Relaxed crystal structures

La2Ni2I (R-3m), relaxed in r2SCAN:
{"group": "R-3m", "cell": {"a": 4.129, "c": 26.615}, "sites": [["La", "6c", 0, 0, 0.0688], ["Ni", "6c", 0, 0, 0.3328], ["I", "3b", 0, 0, 0.5]]}

La2Ni2I (Cmmm), relaxed in r2SCAN:
{"group": "Cmmm", "cell": {"a": 4.356, "b": 15.401, "c": 3.86}, "sites": [["La", "4j", 0, 0.3506, 0.5], ["Ni", "4i", 0, 0.2232, 0], ["I", "2a", 0, 0, 0]]}

La2Ni2I (I4/mmm), relaxed in r2SCAN:
{"group": "I4/mmm", "cell": {"a": 3.823, "c": 17.265}, "sites": [["La", "4e", 0, 0, 0.3641], ["Ni", "4d", 0, 0.5, 0.25], ["I", "2a", 0, 0, 0]]}

La2Ni2I (C2/m), relaxed in r2SCAN:
{"group": "C2/m", "cell": {"a": 15.753, "b": 3.965, "c": 9.692, "beta": 118.93}, "sites": [["La", "4i", 0.139, 0, 0.1671], ["La", "4i", 0.8988, 0, 0.2397], ["Ni", "4i", 0.4522, 0, 0.0593], ["Ni", "4i", 0.2911, 0, 0.008], ["I", "4i", 0.624, 0, 0.475]]}

La2Ni2I (P2/m), no spin, relaxed in r2SCAN:
{"group": "P2/m", "cell": {"a": 11.573, "b": 4.014, "c": 9.534, "beta": 115.92}, "sites": [["La", "2m", 0.1834, 0, 0.1563], ["La", "2m", 0.8603, 0, 0.2459], ["La", "2n", 0.5313, 0.5, 0.2086], ["Ni", "2n", 0.9322, 0.5, 0.0592], ["Ni", "2n", 0.7182, 0.5, 0.0257], ["Ni", "2m", 0.6081, 0, 0.0197], ["I", "2n", 0.1579, 0.5, 0.4571], ["I", "1g", 0.5, 0, 0.5]]}

La2Ni2I (P2/m), relaxed in r2SCAN:
{"group": "P2/m", "cell": {"a": 15.931, "b": 3.972, "c": 9.673, "beta": 120.01}, "sites": [["La", "2m", 0.2652, 0, 0.1383], ["La", "2m", 0.0071, 0, 0.1937], ["La", "2m", 0.773, 0, 0.2719], ["La", "2n", 0.5268, 0.5, 0.2125], ["Ni", "2n", 0.0799, 0.5, 0.0248], ["Ni", "2n", 0.8201, 0.5, 0.0854], ["Ni", "2n", 0.6623, 0.5, 0.043], ["Ni", "2m", 0.5804, 0, 0.0267], ["I", "2n", 0.234, 0.5, 0.4265], ["I", "1f", 0, 0.5, 0.5], ["I", "1g", 0.5, 0, 0.5]]}

La2Ni2I (C2/m), no spin, relaxed in r2SCAN:
{"group": "C2/m", "cell": {"a": 30.501, "b": 4.032, "c": 9.473, "beta": 114.35}, "sites": [["La", "4i", 0.069, 0, 0.1516], ["La", "4i", 0.9466, 0, 0.2489], ["La", "4i", 0.324, 0, 0.2229], ["La", "4i", 0.6992, 0, 0.1924], ["Ni", "4i", 0.4741, 0, 0.06], ["Ni", "4i", 0.3937, 0, 0.0336], ["Ni", "4i", 0.8519, 0, 0.0303], ["Ni", "4i", 0.7705, 0, 0.0001], ["I", "4i", 0.5588, 0, 0.4519], ["I", "4i", 0.8152, 0, 0.521]]}
